Relaxed structures from a DFT study of these cases:
- a Ga dangling bond (backed by three N) with Si in place of the Ga near the interface of Si3N4 on the polar faces of GaN
- a Ga dangling bond (backed by three N) near the interface of Si3N4 on the polar faces of GaN

They can include metastable forms and reference structures, such as a clean host or a free molecule. Learned potentials proposed many of the starting structures, and made any amorphous part.

A periodic cell (Ga74H20N146Si51), relaxed in r2SCAN:
291
Lattice="11.4786 0 0 -0.4415 11.4701 0 -0.2932 -0.2245 23.9293" pbc="T T T"
H 7.268 10.3 0.025
N 10.163 1.231 0.449
N 0.036 6.629 0.546
N 9.185 4.404 0.688
N 1.69 0.434 0.848
N 6.998 1.967 0.8
N 3.841 2.715 0.838
N 0.765 3.567 0.838
N 6.134 4.981 0.762
N 2.172 8.858 0.834
N 10.544 9.637 0.788
N 4.306 11.092 0.783
N 3.061 5.779 0.868
N 8.309 7.357 0.932
N 5.271 8.08 0.897
N 7.425 10.405 1.017
Ga 8.743 2.5 1.254
Ga 9.239 10.975 1.324
Ga 6.534 0.274 1.446
Ga 0.406 1.681 1.361
Ga 5.695 3.173 1.407
Ga 10.953 4.876 1.42
Ga 4.757 6.263 1.414
Ga 1.787 7.031 1.367
Ga 10.14 7.841 1.351
Ga 0.847 10.184 1.389
Ga 3.378 0.903 1.456
Ga 2.586 4.088 1.464
Ga 7.848 5.561 1.46
Ga 3.922 9.339 1.494
Ga 7.004 8.616 1.563
N 0.363 1.747 3.34
N 8.804 2.509 3.275
N 10.975 4.837 3.343
N 10.114 7.852 3.315
N 9.23 10.943 3.305
N 6.542 0.201 3.402
N 3.482 0.953 3.408
N 5.662 3.266 3.369
N 2.577 4.008 3.409
N 7.882 5.554 3.383
N 4.822 6.321 3.387
N 1.7 7.095 3.356
N 3.917 9.368 3.414
N 0.823 10.127 3.364
N 7.01 8.618 3.468
Ga 1.688 0.455 3.987
Ga 10.101 1.243 3.997
Ga 7.02 2.001 3.961
Ga 3.909 2.742 4.026
Ga 0.811 3.514 4.002
Ga 9.218 4.273 3.985
Ga 6.109 5.035 4.024
Ga 3.032 5.812 3.986
Ga -0.044 6.607 4.02
Ga 8.36 7.34 4.019
Ga 2.13 8.867 4.027
Ga 10.541 9.651 3.982
Ga 7.465 10.433 4.01
Ga 5.236 8.088 4.061
Ga 4.354 11.162 4.054
N 7.018 1.996 5.936
N 9.226 4.283 5.938
N 10.544 9.656 5.944
N 1.696 0.464 5.96
N 10.107 1.232 5.963
N 3.914 2.754 5.976
N 0.821 3.517 5.961
N 6.125 5.041 5.968
N 3.032 5.813 5.954
N -0.055 6.591 5.969
N 8.356 7.353 5.961
N 5.236 8.105 5.996
N 2.141 8.886 5.979
N 7.466 10.423 5.964
N 4.356 11.167 5.998
Ga 6.571 0.217 6.602
Ga 3.457 0.975 6.605
Ga 0.395 1.738 6.632
Ga 8.776 2.5 6.591
Ga 5.684 3.251 6.597
Ga 2.59 4.03 6.606
Ga 10.992 4.797 6.595
Ga 7.895 5.562 6.568
Ga 4.794 6.31 6.605
Ga 1.724 7.095 6.601
Ga 10.115 7.887 6.608
Ga 7.015 8.632 6.578
Ga 3.906 9.383 6.619
Ga 0.823 10.163 6.633
Ga 9.23 10.92 6.614
N 8.777 2.505 8.545
N 11.008 4.801 8.548
N 7.892 5.577 8.505
N 1.733 7.101 8.545
N 7.009 8.636 8.521
N 6.558 0.205 8.568
N 3.461 0.98 8.55
N 0.415 1.733 8.613
N 5.676 3.245 8.554
N 2.595 4.023 8.57
N 4.8 6.306 8.553
N 10.126 7.92 8.56
N 3.906 9.38 8.564
N 0.84 10.171 8.615
N 9.233 10.92 8.574
Ga 9.219 4.312 9.131
Ga -0.04 6.613 9.146
Ga 8.349 7.367 9.127
Ga 5.246 8.102 9.149
Ga 10.108 1.235 9.203
Ga 7.011 1.99 9.195
Ga 3.908 2.741 9.219
Ga 0.846 3.525 9.248
Ga 6.138 5.03 9.159
Ga 3.028 5.807 9.204
Ga 2.151 8.871 9.239
Ga 7.461 10.406 9.183
Ga 4.321 11.171 9.172
Ga 1.753 0.464 9.303
Ga 10.566 9.698 9.297
N 8.358 7.393 11.042
N 10.109 1.249 11.142
N 9.21 4.352 11.053
N 6.136 4.991 11.105
N 3.02 5.785 11.148
N -0.044 6.648 11.065
N 5.246 8.089 11.086
N 7.443 10.406 11.144
N 4.212 11.206 11.126
N 7.015 1.969 11.163
N 3.891 2.635 11.199
N 0.84 3.535 11.245
N 2.168 8.843 11.195
N 1.897 0.489 11.327
N 10.593 9.778 11.334
Ga 6.489 0.163 11.703
Ga 8.803 2.572 11.699
Ga 10.97 4.881 11.662
Ga 7.876 5.632 11.717
Ga 4.803 6.274 11.708
Ga 10.112 7.92 11.742
Ga 7.009 8.604 11.713
Ga 5.681 3.22 11.797
Ga 1.693 7.051 11.827
Ga 3.94 9.329 11.784
Ga 0.402 1.721 11.87
Ga 2.609 4.035 11.938
Ga 9.138 11.017 11.886
Si 3.576 0.987 11.964
Ga 0.976 10.129 12.043
H 0.232 1.489 13.394
N 8.953 2.952 13.547
N 5.645 11.312 13.501
N 10.792 5.202 13.59
N 8.082 5.78 13.629
N 4.996 6.119 13.6
N 9.999 7.824 13.634
N 6.983 8.28 13.596
N 1.402 7.124 13.744
N 5.559 3.174 13.818
N 2.936 4.281 13.797
N 4.05 8.69 13.756
N 9.014 -0.017 13.923
H -0.022 4.533 14.013
N 1.555 9.808 13.974
H 6.524 3.362 14.108
Si 9.144 4.573 14.081
H 4.255 9.625 14.145
Si 8.4 7.42 14.151
Si 5.49 7.618 14.198
Si 4.552 4.651 14.34
Si -0.219 6.836 14.27
Si 5.42 1.22 14.407
H 0.428 2.641 14.454
Si 2.379 8.332 14.492
H 9.309 10.96 14.478
Si 6.933 11.153 14.599
Si 8.778 1.706 14.694
N 0.53 3.384 15.15
N 7.169 1.351 15.168
Si 2.159 3.887 15.262
Si 0.869 10.588 15.261
N 1.476 0.797 15.506
N 9.187 4.326 15.747
N 10.644 10.621 15.687
N 3.345 2.71 15.828
N 4.593 0.388 15.854
N 10.048 1.822 15.906
N 5.686 7.638 15.909
N 8.464 7.851 15.859
N 6.58 10.162 15.924
N -0.392 6.78 16.018
N 4.698 4.808 16.073
Si 10.587 3.442 16.17
N 2.793 8.03 16.176
Si -0.148 0.789 16.279
Si 2.989 1.149 16.263
H 9.033 5.116 16.36
N 1.944 5.235 16.396
Si 7.031 8.579 16.443
Si 9.8 7.576 16.902
Si 4.367 7.911 16.906
N 1.276 10.02 16.901
Si 5.248 10.848 16.895
H 6.37 1.991 17.005
Si 4.523 3.308 16.952
Si 3.445 5.368 17.196
Si 0.492 5.734 17.152
Si -0.376 10.188 17.308
N 4.241 9.559 17.538
N 11.057 4.191 17.61
Si 2.502 9.158 17.603
N 5.67 2.308 17.683
H 6.803 6.035 17.84
N 2.584 1.328 17.921
N 10.297 8.902 17.95
N -0.166 0.307 18.005
N 9.391 6.423 18.09
N 4.059 6.674 18.098
N 6.845 0.101 18.16
N 3.496 3.972 18.183
N 7.083 8.75 18.155
H 2.036 0.589 18.335
N 0.599 6.729 18.589
H 8.729 2.125 18.66
Si 7.92 5.98 18.796
Si 2.663 2.708 18.927
Si 7.362 10.345 18.877
Si 5.907 1.255 19.132
N 9.628 2.191 19.131
Si 10.053 3.871 19.051
N 8.348 4.414 19.333
N 2.099 8.835 19.338
Si 10.349 0.671 19.425
Si 10.56 6.497 19.374
N 8.968 10.657 19.512
Si 6.496 8.111 19.721
Si 10.102 9.282 19.652
Si 4.272 6.261 19.822
N 4.971 -0.079 19.95
Si 1.6 7.252 19.941
N 1.288 3.011 19.958
N 3.797 2.288 20.124
N 10.92 4.961 20.076
N 5.422 4.889 20.165
N 6.389 2.461 20.347
N 2.56 5.842 20.269
N 7.493 6.848 20.251
N 9.896 7.755 20.324
N 4.888 7.909 20.271
N 6.632 9.742 20.318
Si 7.109 4.021 20.432
N 2.136 0.305 20.511
Si 1.118 4.637 20.609
N -0.035 9.876 20.604
Si 1.712 10.05 20.587
Si 4.887 3.354 20.747
Si 3.771 0.728 20.795
Si 4.775 9.725 20.803
N 10.983 0.924 21.139
Si 1.125 1.586 21.053
H -0.393 10.691 21.119
Si 8.689 7.359 21.474
H 0.163 8.221 21.522
N 0.703 7.356 21.564
N 3.133 9.864 21.68
Si 7.255 10.083 21.917
N 8.361 0.274 22.155
N 7.362 4.284 22.172
N 0.771 4.82 22.321
N 8.2 8.735 22.324
N 4.518 3.625 22.41
N 9.544 6.016 22.369
N 5.526 10.135 22.407
H 7.561 0.812 22.513
N 4.074 0.929 22.473
Si 9.801 1.25 22.502
N 1.672 2.291 22.537
N 10.119 3.025 22.525
H 5.497 6.111 22.56
Si -0.163 6.229 22.65
Si 8.967 4.386 22.837
Si 5.787 4.713 22.939
Si 3.427 2.398 23.044
Si 0.38 3.344 23.044
Si 4.049 10.818 22.96
H 1.936 8.632 23.741
H 10.18 9.398 23.696
H 5.018 7.913 23.807
H 7.962 7.29 23.85

A periodic cell (Ga74H20N146Si51, charge +2), relaxed in r2SCAN:
291
Lattice="11.4786 0 0 -0.4415 11.4701 0 -0.2932 -0.2245 23.9293" pbc="T T T"
H 7.224 10.305 0.029
N 10.158 1.232 0.448
N 0.031 6.629 0.549
N 9.182 4.405 0.692
N 6.99 1.968 0.816
N 3.837 2.713 0.85
N 0.76 3.566 0.845
N 6.128 4.982 0.771
N 2.166 8.857 0.838
N 10.537 9.636 0.785
N 4.301 11.093 0.792
N 1.685 0.434 0.863
N 3.054 5.775 0.88
N 8.301 7.355 0.929
N 5.261 8.079 0.899
N 7.412 10.404 1.017
Ga 8.738 2.501 1.245
Ga 10.131 7.838 1.341
Ga 9.228 10.972 1.306
Ga 6.526 0.273 1.45
Ga 0.398 1.681 1.358
Ga 5.688 3.175 1.409
Ga 10.948 4.877 1.418
Ga 4.751 6.263 1.411
Ga 1.78 7.029 1.362
Ga 0.838 10.181 1.384
Ga 3.374 0.902 1.459
Ga 2.579 4.083 1.466
Ga 7.844 5.56 1.458
Ga 3.915 9.338 1.493
Ga 6.997 8.613 1.556
N 0.352 1.742 3.347
N 8.794 2.506 3.274
N 10.964 4.833 3.344
N 10.102 7.845 3.311
N 9.216 10.936 3.295
N 6.53 0.195 3.413
N 3.472 0.947 3.423
N 5.649 3.262 3.38
N 2.568 4.001 3.418
N 7.872 5.549 3.384
N 4.813 6.317 3.39
N 1.689 7.088 3.356
N 3.908 9.364 3.421
N 0.811 10.121 3.369
N 7 8.611 3.466
Ga 7.013 1.998 3.945
Ga 1.675 0.449 3.973
Ga 10.084 1.234 3.979
Ga 3.898 2.736 4.024
Ga 0.796 3.513 3.987
Ga 9.207 4.268 3.976
Ga 6.101 5.033 4.014
Ga 3.022 5.808 3.971
Ga -0.056 6.603 4.01
Ga 8.349 7.333 4.01
Ga 2.119 8.857 4.01
Ga 10.522 9.643 3.962
Ga 7.456 10.424 3.995
Ga 5.229 8.081 4.051
Ga 4.343 11.154 4.052
N 7.006 1.988 5.933
N 9.21 4.275 5.938
N 10.519 9.643 5.933
N 1.682 0.454 5.978
N 10.083 1.219 5.955
N 3.898 2.741 6
N 0.803 3.514 5.955
N 6.112 5.033 5.966
N 3.02 5.804 5.952
N -0.071 6.583 5.967
N 8.338 7.342 5.961
N 5.226 8.091 5.996
N 2.128 8.868 5.971
N 7.453 10.409 5.959
N 4.341 11.156 6.021
Ga 6.573 0.209 6.573
Ga 3.443 0.961 6.584
Ga 0.362 1.74 6.59
Ga 8.762 2.495 6.574
Ga 5.682 3.248 6.57
Ga 2.565 4.031 6.578
Ga 10.971 4.792 6.582
Ga 7.881 5.554 6.558
Ga 4.781 6.297 6.594
Ga 1.706 7.079 6.585
Ga 10.096 7.874 6.594
Ga 7.003 8.622 6.57
Ga 3.89 9.354 6.592
Ga 0.797 10.132 6.587
Ga 9.212 10.907 6.601
N 8.756 2.498 8.538
N 5.672 3.238 8.547
N 10.989 4.79 8.544
N 7.873 5.563 8.506
N 1.715 7.084 8.538
N 6.992 8.627 8.525
N 6.562 0.197 8.558
N 3.445 0.958 8.638
N 0.368 1.739 8.584
N 2.568 4.02 8.565
N 4.784 6.284 8.554
N 10.103 7.901 8.554
N 3.888 9.344 8.554
N 0.804 10.124 8.579
N 9.212 10.905 8.576
Ga 1.638 0.423 9.146
Ga 3.908 2.787 9.117
Ga 9.201 4.304 9.123
Ga -0.06 6.6 9.134
Ga 8.33 7.351 9.119
Ga 5.239 8.072 9.138
Ga 4.366 11.105 9.075
Ga 10.069 1.224 9.188
Ga 7.003 1.983 9.181
Ga 0.818 3.522 9.233
Ga 6.129 5.023 9.159
Ga 3.01 5.806 9.197
Ga 2.127 8.847 9.217
Ga 7.449 10.389 9.189
Ga 10.532 9.667 9.282
N 9.191 4.342 11.05
N 8.335 7.377 11.038
N 10.083 1.236 11.134
N 6.109 4.956 11.121
N 3.006 5.763 11.148
N -0.06 6.635 11.056
N 5.23 8.066 11.081
N 4.205 11.172 11.118
N 1.822 0.441 11.228
Si 3.45 0.919 11.214
N 7.001 1.965 11.151
N 3.871 2.579 11.213
N 0.823 3.52 11.242
N 2.145 8.824 11.178
N 7.4 10.409 11.168
N 10.57 9.761 11.328
Ga 6.487 0.196 11.746
Ga 8.793 2.569 11.699
Ga 10.945 4.877 11.66
Ga 7.861 5.618 11.726
Ga 4.788 6.252 11.717
Ga 10.089 7.895 11.738
Ga 6.995 8.587 11.711
Ga 5.686 3.189 11.808
Ga 1.67 7.03 11.824
Ga 3.905 9.257 11.785
Ga 0.351 1.726 11.851
Ga 9.121 11.001 11.886
Ga 2.559 4.048 11.964
Ga 0.933 10.059 12.052
H 0.317 1.408 13.366
N 8.96 2.941 13.548
N 6.072 0.073 13.564
N 10.795 5.197 13.586
N 8.078 5.769 13.637
N 5.007 6.112 13.605
N 9.997 7.817 13.628
N 6.986 8.285 13.594
N 1.402 7.127 13.737
N 4.063 8.694 13.748
N 2.966 4.259 13.798
N 9.025 -0.02 13.925
N 5.586 3.13 13.879
H -0.015 4.529 14.01
N 1.579 9.82 13.953
H 6.563 3.399 14.07
Si 9.154 4.569 14.089
Si 8.402 7.418 14.159
Si 5.503 7.615 14.208
H 4.256 9.622 14.156
Si -0.219 6.834 14.275
Si 4.561 4.663 14.373
H 0.469 2.635 14.47
Si 2.385 8.326 14.496
H 9.318 10.944 14.483
Si 6.958 11.164 14.62
Si 5.693 1.377 14.688
Si 8.877 1.706 14.716
N 0.561 3.4 15.138
N 7.314 1.367 15.319
Si 2.182 3.901 15.279
Si 0.9 10.594 15.259
N 1.542 0.8 15.5
N 10.677 10.643 15.672
N 3.385 2.733 15.84
N 9.209 4.313 15.751
N 4.681 0.478 15.914
N 10.13 1.83 15.899
N 5.696 7.647 15.91
N 8.471 7.856 15.858
N 6.583 10.166 15.92
N -0.386 6.784 16.015
N 4.711 4.835 16.093
Si 10.628 3.457 16.18
N 2.809 8.033 16.169
Si -0.083 0.796 16.297
Si 3.031 1.177 16.294
H 9.036 5.093 16.373
N 1.957 5.256 16.388
Si 7.043 8.583 16.454
Si 9.806 7.576 16.907
Si 4.378 7.922 16.911
N 1.291 10.013 16.888
Si 5.28 10.858 16.942
Si 4.544 3.345 16.996
H 6.472 2.106 17.122
Si 3.443 5.395 17.213
Si 0.505 5.749 17.16
Si -0.363 10.185 17.3
N 4.244 9.576 17.524
N 11.088 4.203 17.615
Si 2.51 9.161 17.617
N 5.703 2.374 17.738
H 6.818 6.036 17.84
N 2.592 1.351 17.93
N 10.301 8.908 17.941
N -0.133 0.305 18.006
N 9.402 6.421 18.09
N 4.064 6.696 18.108
N 6.851 0.118 18.18
N 3.487 3.997 18.195
N 7.084 8.768 18.158
H 2.06 0.605 18.352
N 0.611 6.745 18.589
H 8.726 2.135 18.709
Si 7.93 5.98 18.803
Si 2.676 2.725 18.949
Si 7.374 10.359 18.894
N 9.657 2.199 19.113
Si 10.068 3.879 19.059
Si 5.904 1.27 19.174
N 8.361 4.415 19.343
N 2.109 8.846 19.341
Si 10.37 0.678 19.426
Si 10.572 6.504 19.378
N 8.984 10.668 19.502
Si 6.506 8.119 19.73
Si 10.112 9.289 19.651
Si 4.282 6.27 19.84
N 4.978 -0.081 19.96
N 1.31 3.021 19.978
Si 1.609 7.262 19.95
N 3.839 2.282 20.108
N 10.938 4.97 20.078
N 5.43 4.892 20.171
N 2.57 5.854 20.276
N 7.502 6.853 20.251
N 9.901 7.763 20.32
N 4.897 7.918 20.279
N 6.645 9.748 20.328
N 6.413 2.463 20.386
Si 7.122 4.03 20.447
N 2.145 0.316 20.511
Si 1.133 4.648 20.623
N -0.026 9.884 20.601
Si 1.719 10.06 20.593
Si 3.778 0.728 20.806
Si 4.904 3.358 20.767
Si 4.783 9.726 20.817
N 10.992 0.93 21.141
Si 1.132 1.59 21.066
H -0.388 10.694 21.121
Si 8.698 7.366 21.478
H 0.165 8.227 21.524
N 0.707 7.363 21.565
N 3.138 9.871 21.686
Si 7.264 10.088 21.928
N 8.365 0.281 22.148
N 7.363 4.302 22.184
N 0.779 4.825 22.331
N 8.21 8.74 22.33
N 4.514 3.632 22.421
N 9.55 6.021 22.367
N 5.532 10.14 22.417
H 7.558 0.829 22.471
N 4.078 0.935 22.481
Si 9.803 1.256 22.501
N 1.675 2.293 22.55
N 10.121 3.031 22.526
H 5.489 6.12 22.571
Si -0.16 6.233 22.652
Si 8.97 4.394 22.842
Si 5.784 4.723 22.948
Si 0.38 3.348 23.049
Si 4.052 10.823 22.968
Si 3.427 2.401 23.055
H 1.932 8.632 23.745
H 10.175 9.394 23.692
H 7.952 7.286 23.847
H 5.006 7.911 23.809

A periodic cell (Ga74H20N146Si51, charge +2), relaxed in r2SCAN:
291
Lattice="11.4786 0 0 -0.4415 11.4701 0 -0.2932 -0.2245 23.9293" pbc="T T T"
H 7.226 10.304 0.023
N 10.159 1.233 0.443
N 0.03 6.629 0.545
N 9.183 4.405 0.687
N 6.991 1.968 0.814
N 3.837 2.713 0.849
N 0.759 3.567 0.841
N 6.129 4.983 0.766
N 2.166 8.857 0.83
N 10.536 9.635 0.777
N 4.302 11.093 0.791
N 1.686 0.435 0.878
N 3.055 5.776 0.875
N 8.301 7.355 0.923
N 5.262 8.079 0.891
N 7.413 10.404 1.011
Ga 8.74 2.502 1.238
Ga 10.13 7.838 1.334
Ga 9.228 10.973 1.299
Ga 6.529 0.273 1.44
Ga 0.394 1.685 1.351
Ga 5.69 3.178 1.399
Ga 10.947 4.879 1.412
Ga 4.753 6.262 1.403
Ga 1.779 7.029 1.354
Ga 0.836 10.176 1.374
Ga 3.378 0.903 1.455
Ga 2.577 4.085 1.457
Ga 7.845 5.561 1.452
Ga 6.998 8.613 1.548
Ga 3.916 9.336 1.483
N 0.347 1.745 3.342
N 8.794 2.507 3.267
N 10.963 4.834 3.338
N 1.687 7.088 3.348
N 10.101 7.844 3.304
N 9.217 10.936 3.288
N 6.533 0.195 3.407
N 3.473 0.948 3.436
N 5.651 3.264 3.374
N 2.566 4.003 3.413
N 7.873 5.549 3.378
N 4.812 6.316 3.382
N 3.908 9.36 3.413
N 0.808 10.117 3.363
N 7 8.61 3.458
Ga 1.661 0.445 3.943
Ga 7.015 1.999 3.938
Ga 10.078 1.234 3.975
Ga 3.902 2.751 4.002
Ga 0.793 3.516 3.982
Ga 9.207 4.269 3.972
Ga 6.103 5.036 4.008
Ga 3.022 5.812 3.965
Ga -0.058 6.603 4.005
Ga 8.349 7.333 4.005
Ga 5.233 8.077 4.045
Ga 2.117 8.854 4.004
Ga 10.518 9.64 3.957
Ga 7.46 10.42 3.99
Ga 4.354 11.142 4.03
N 10.081 1.218 5.948
N 7.006 1.988 5.923
N 0.801 3.515 5.947
N 9.209 4.275 5.932
N 3.02 5.806 5.943
N 10.516 9.641 5.925
N 1.672 0.45 5.981
N 3.899 2.748 6.005
N 6.111 5.034 5.958
N -0.072 6.583 5.96
N 8.337 7.342 5.955
N 5.227 8.09 5.987
N 2.126 8.867 5.96
N 7.453 10.407 5.951
N 4.346 11.15 6.025
Ga 3.442 0.959 6.411
Ga 6.586 0.213 6.574
Ga 0.35 1.748 6.591
Ga 8.761 2.496 6.574
Ga 5.693 3.251 6.573
Ga 2.554 4.041 6.581
Ga 10.968 4.794 6.582
Ga 7.881 5.554 6.557
Ga 4.782 6.296 6.593
Ga 1.704 7.078 6.583
Ga 10.093 7.872 6.593
Ga 7.003 8.62 6.57
Ga 3.886 9.339 6.591
Ga 0.792 10.118 6.588
Ga 9.212 10.905 6.6
N 6.572 0.198 8.544
N 8.749 2.5 8.534
N 5.68 3.244 8.534
N 10.988 4.788 8.54
N 7.875 5.565 8.501
N 4.784 6.279 8.549
N 1.712 7.088 8.533
N 10.1 7.896 8.549
N 6.991 8.627 8.522
N 3.885 9.329 8.538
N 0.354 1.745 8.569
N 2.558 4.034 8.551
N 0.796 10.111 8.564
N 9.215 10.905 8.571
N 3.444 0.963 9.019
Ga 9.201 4.304 9.127
Ga -0.061 6.598 9.137
Ga 8.33 7.349 9.123
Ga 5.24 8.062 9.144
Ga 4.413 11.055 9.101
Ga 1.559 0.401 9.18
Ga 10.056 1.227 9.193
Ga 6.999 1.983 9.19
Ga 3.922 2.862 9.154
Ga 0.816 3.522 9.241
Ga 6.136 5.027 9.165
Ga 3.006 5.816 9.203
Ga 2.126 8.847 9.225
Ga 7.455 10.386 9.195
Ga 10.525 9.657 9.288
Si 3.45 0.923 10.917
N 9.194 4.34 11.05
N 8.338 7.376 11.037
N 10.085 1.237 11.133
N 6.112 4.955 11.12
N 3.006 5.761 11.148
N -0.057 6.632 11.056
N 5.23 8.064 11.081
N 4.226 11.143 11.107
N 1.803 0.432 11.211
N 6.998 1.962 11.152
N 3.876 2.613 11.195
N 0.828 3.515 11.239
N 2.148 8.826 11.178
N 7.401 10.409 11.167
N 10.571 9.758 11.323
Ga 6.467 0.189 11.748
Ga 8.791 2.565 11.702
Ga 10.953 4.871 11.661
Ga 7.862 5.616 11.728
Ga 4.788 6.251 11.719
Ga 10.094 7.897 11.74
Ga 6.995 8.587 11.711
Ga 5.667 3.181 11.809
Ga 1.674 7.032 11.826
Ga 3.911 9.278 11.786
Ga 0.372 1.71 11.852
Ga 9.122 11.001 11.885
Ga 2.581 4.024 11.958
Ga 0.952 10.091 12.044
H 0.293 1.423 13.372
N 8.959 2.942 13.549
N 6.079 0.071 13.571
N 10.798 5.197 13.586
N 8.081 5.77 13.636
N 5.012 6.11 13.605
N 9.999 7.817 13.629
N 6.987 8.285 13.593
N 1.405 7.126 13.738
N 4.065 8.693 13.748
N 2.967 4.264 13.799
N 9.029 -0.018 13.925
N 5.588 3.128 13.884
H -0.012 4.53 14.01
N 1.58 9.819 13.954
H 6.565 3.398 14.071
Si 9.156 4.569 14.089
Si 8.404 7.418 14.157
Si 5.503 7.615 14.206
H 4.259 9.622 14.155
Si -0.216 6.834 14.273
Si 4.563 4.662 14.374
H 0.471 2.639 14.467
Si 2.387 8.329 14.493
H 9.323 10.947 14.482
Si 6.963 11.166 14.622
Si 5.695 1.376 14.685
Si 8.878 1.707 14.717
N 0.563 3.401 15.139
N 7.317 1.368 15.324
Si 2.184 3.903 15.277
Si 0.904 10.595 15.256
N 1.543 0.801 15.503
N 10.68 10.644 15.672
N 3.386 2.735 15.843
N 9.213 4.314 15.751
N 4.683 0.479 15.916
N 10.132 1.831 15.901
N 5.698 7.647 15.91
N 8.472 7.856 15.858
N 6.587 10.167 15.922
N -0.384 6.784 16.015
N 4.714 4.836 16.095
Si 10.631 3.458 16.179
N 2.811 8.034 16.169
Si -0.081 0.797 16.294
Si 3.033 1.178 16.293
H 9.041 5.096 16.372
N 1.959 5.256 16.39
Si 7.044 8.583 16.452
Si 9.808 7.577 16.904
Si 4.38 7.923 16.909
N 1.293 10.014 16.889
Si 5.281 10.858 16.938
Si 4.546 3.345 16.996
H 6.469 2.102 17.118
Si 3.446 5.396 17.212
Si 0.507 5.75 17.159
Si -0.361 10.186 17.298
N 4.247 9.576 17.526
N 11.089 4.204 17.616
Si 2.512 9.162 17.613
N 5.706 2.374 17.74
H 6.816 6.037 17.84
N 2.595 1.351 17.932
N 10.303 8.908 17.94
N -0.131 0.305 18.005
N 9.402 6.422 18.089
N 4.066 6.697 18.108
N 6.854 0.117 18.18
N 3.491 3.999 18.198
N 7.087 8.766 18.158
H 2.057 0.606 18.348
N 0.612 6.745 18.589
H 8.736 2.134 18.684
Si 7.931 5.981 18.8
Si 2.676 2.727 18.947
Si 7.376 10.358 18.891
N 9.656 2.199 19.113
Si 10.069 3.88 19.057
Si 5.91 1.269 19.171
N 8.361 4.416 19.342
N 2.112 8.847 19.341
Si 10.37 0.677 19.421
Si 10.572 6.505 19.376
N 8.985 10.667 19.503
Si 10.114 9.29 19.648
Si 6.506 8.119 19.727
Si 4.282 6.271 19.837
Si 1.61 7.263 19.948
N 4.98 -0.078 19.961
N 1.307 3.021 19.976
N 3.83 2.288 20.116
N 10.937 4.971 20.079
N 5.431 4.893 20.174
N 2.57 5.855 20.277
N 7.503 6.854 20.251
N 9.902 7.764 20.319
N 4.898 7.918 20.28
N 6.645 9.748 20.326
N 6.41 2.463 20.386
Si 7.121 4.03 20.443
N 2.146 0.315 20.512
Si 1.133 4.649 20.619
N -0.025 9.883 20.601
Si 1.72 10.059 20.591
Si 3.778 0.731 20.803
Si 4.902 3.359 20.765
Si 4.784 9.726 20.814
N 10.992 0.931 21.138
Si 1.133 1.591 21.061
H -0.387 10.695 21.119
Si 8.698 7.368 21.474
H 0.166 8.228 21.523
N 0.708 7.365 21.565
N 3.139 9.87 21.687
Si 7.265 10.089 21.924
N 8.365 0.282 22.145
N 7.364 4.301 22.181
N 0.779 4.826 22.328
N 8.212 8.742 22.329
N 4.515 3.633 22.422
N 9.55 6.023 22.366
N 5.533 10.14 22.417
H 7.557 0.832 22.46
N 4.078 0.935 22.482
Si 9.803 1.258 22.491
N 1.674 2.292 22.549
N 10.121 3.032 22.523
H 5.49 6.124 22.569
Si -0.161 6.234 22.646
Si 8.97 4.396 22.836
Si 5.786 4.725 22.941
Si 0.379 3.349 23.043
Si 4.052 10.822 22.963
Si 3.427 2.402 23.051
H 1.932 8.631 23.736
H 10.17 9.392 23.684
H 7.952 7.285 23.841
H 5.007 7.911 23.8
